Relaxed structures: Al0.25Ga0.75N/In0.125Ga0.875N on GaN(0001)

Each layer is strained to the substrate's lattice, and an alloy is one quasirandom cell.

A superlattice of the two layers (Al6Ga38In4N48), relaxed in r2SCAN:
96
Lattice="6.364 0 0 -3.182 5.5114 0 0 0 31.2263" pbc="T T T"
N 3.182 3.674 0.603
N 1.559 0.922 0.663
N 4.804 0.923 0.659
N -0.001 3.63 0.824
Al -0.001 1.814 1.306
Ga 3.183 1.834 1.264
Ga -1.608 4.588 1.323
Ga 1.608 4.59 1.319
N 3.184 1.834 3.209
N -0.003 1.854 3.202
N -1.57 4.566 3.268
N 1.57 4.568 3.258
Al 0.003 3.658 3.827
Ga 1.59 0.917 3.851
Ga 4.774 0.913 3.859
Ga 3.179 3.662 3.88
N 0.038 3.687 5.722
N 1.629 0.938 5.791
N 4.737 0.897 5.809
N 3.149 3.646 5.826
Ga 0.001 1.841 6.384
Al 3.185 1.831 6.4
Ga -1.578 4.585 6.384
Al 1.584 4.587 6.378
N 0 1.839 8.319
N 3.183 1.831 8.285
N -1.584 4.593 8.326
N 1.583 4.593 8.267
Ga 1.591 0.922 8.949
Ga 4.773 0.913 8.94
Ga 3.175 3.674 8.92
Ga 0.007 3.673 8.951
N 1.552 0.942 10.901
N 4.812 0.939 10.895
N 0.003 3.635 10.896
N 3.179 3.681 10.861
Al -0.001 1.844 11.516
Ga 3.183 1.844 11.488
Ga -1.592 4.592 11.502
Ga 1.591 4.593 11.509
N -0.001 1.887 13.421
N 3.182 1.853 13.418
N -1.563 4.574 13.448
N 1.562 4.575 13.452
Ga 1.602 0.922 14.041
Ga 4.761 0.923 14.044
Al -0.001 3.692 14.05
Ga 3.182 3.678 14.078
N -0.001 3.787 15.934
N 1.687 0.881 15.968
N 4.676 0.881 15.969
N 3.182 3.672 16.034
Ga -1.591 4.61 16.646
Ga 1.59 4.61 16.646
In 0 1.843 16.701
Ga 3.181 1.833 16.688
N -1.68 4.655 18.596
N 1.678 4.655 18.596
N 3.181 1.835 18.676
N -0.001 1.743 18.798
Ga 3.181 3.689 19.301
Ga 1.599 0.906 19.366
Ga 4.764 0.906 19.365
In -0.001 3.717 19.407
N 1.596 0.904 21.332
N 4.766 0.904 21.332
N 3.181 3.676 21.283
N -0.001 3.673 21.513
Ga -0.001 1.81 22.01
Ga 3.181 1.843 21.959
Ga -1.617 4.592 22.016
Ga 1.616 4.592 22.016
N 3.182 1.85 23.909
N 0 1.827 23.973
N -1.611 4.592 23.956
N 1.611 4.592 23.956
Ga 1.612 0.917 24.575
Ga 4.751 0.917 24.575
Ga 0 3.69 24.569
Ga 3.182 3.665 24.614
N 1.696 0.876 26.502
N 4.668 0.876 26.503
N 0 3.785 26.517
N 3.182 3.664 26.574
In 0 1.827 27.232
Ga 3.182 1.828 27.24
Ga -1.595 4.61 27.195
Ga 1.595 4.61 27.196
N -1.682 4.657 29.146
N 1.682 4.657 29.146
N 3.182 1.832 29.23
N 0 1.739 29.329
Ga 1.594 0.907 29.919
Ga 4.77 0.907 29.917
In 0 3.713 29.941
Ga 3.182 3.687 29.851

A superlattice of the two layers (Al7Ga38In3N48), relaxed in r2SCAN:
96
Lattice="6.364 0 0 -3.182 5.5114 0 0 0 31.2263" pbc="T T T"
N 3.185 1.833 0.619
N -0.002 1.856 0.668
N -1.57 4.566 0.682
N 1.571 4.568 0.672
Ga 1.596 0.915 1.282
Ga 4.769 0.91 1.291
Al 0.004 3.665 1.259
Ga 3.18 3.66 1.302
N 1.634 0.936 3.229
N 4.737 0.895 3.248
N 0.04 3.69 3.159
N 3.151 3.645 3.258
Ga 0.004 1.841 3.823
Al 3.187 1.832 3.845
Ga -1.577 4.585 3.829
Al 1.587 4.585 3.821
N 3.184 1.83 5.736
N 1.587 4.589 5.717
N 0.002 1.836 5.767
N -1.583 4.589 5.777
Ga 1.593 0.919 6.405
Ga 4.775 0.91 6.393
Ga 0.009 3.671 6.405
Ga 3.177 3.671 6.382
N 3.181 3.677 8.331
N 1.555 0.935 8.361
N 4.812 0.933 8.352
N 0.003 3.631 8.355
Al 0 1.838 8.973
Ga 3.185 1.835 8.955
Ga -1.587 4.588 8.977
Ga 1.589 4.59 8.978
N 3.185 1.839 10.892
N -0.003 1.879 10.876
N -1.557 4.57 10.935
N 1.555 4.573 10.929
Ga 1.591 0.926 11.523
Ga 4.773 0.923 11.533
Al 0.002 3.668 11.537
Ga 3.179 3.669 11.542
N 0.037 3.694 13.441
N 1.633 0.948 13.469
N 4.734 0.907 13.487
N 3.149 3.648 13.494
Ga 0.001 1.829 14.078
Al 3.185 1.841 14.098
Ga -1.598 4.602 14.071
Al 1.602 4.602 14.063
N 1.679 4.651 15.94
N 0 1.739 16.008
N 3.182 1.84 16.011
N -1.68 4.65 16.003
Ga 1.588 0.922 16.689
Ga 4.775 0.913 16.677
In 0.01 3.685 16.737
Ga 3.173 3.687 16.669
N 3.175 3.683 18.643
N 1.585 0.923 18.663
N 4.773 0.919 18.656
N -0.002 3.678 18.847
Ga 3.18 1.846 19.298
Ga -1.617 4.605 19.349
Ga -0.005 1.82 19.364
Ga 1.61 4.606 19.355
N -0.003 1.833 21.328
N 3.18 1.851 21.257
N -1.611 4.6 21.298
N 1.605 4.6 21.302
Ga 1.61 0.921 21.93
Ga 4.749 0.921 21.933
Ga -0.003 3.698 21.923
Ga 3.18 3.671 21.956
N 1.692 0.878 23.863
N 4.669 0.879 23.865
N 3.18 3.666 23.924
N -0.002 3.787 23.876
In -0.001 1.831 24.605
Ga 3.18 1.831 24.598
Ga -1.598 4.611 24.555
Ga 1.594 4.61 24.555
N -1.685 4.654 26.51
N 1.682 4.653 26.51
N 3.18 1.833 26.595
N -0.001 1.739 26.709
Ga 3.181 3.687 27.228
Ga 1.597 0.902 27.287
Ga 4.765 0.903 27.284
In -0.002 3.716 27.319
N 3.182 3.672 29.221
N 1.596 0.897 29.259
N 4.767 0.897 29.255
N -0.001 3.668 29.427
Ga -0.001 1.806 29.931
Ga 3.183 1.832 29.89
Ga 1.611 4.587 29.949
Ga -1.611 4.586 29.954
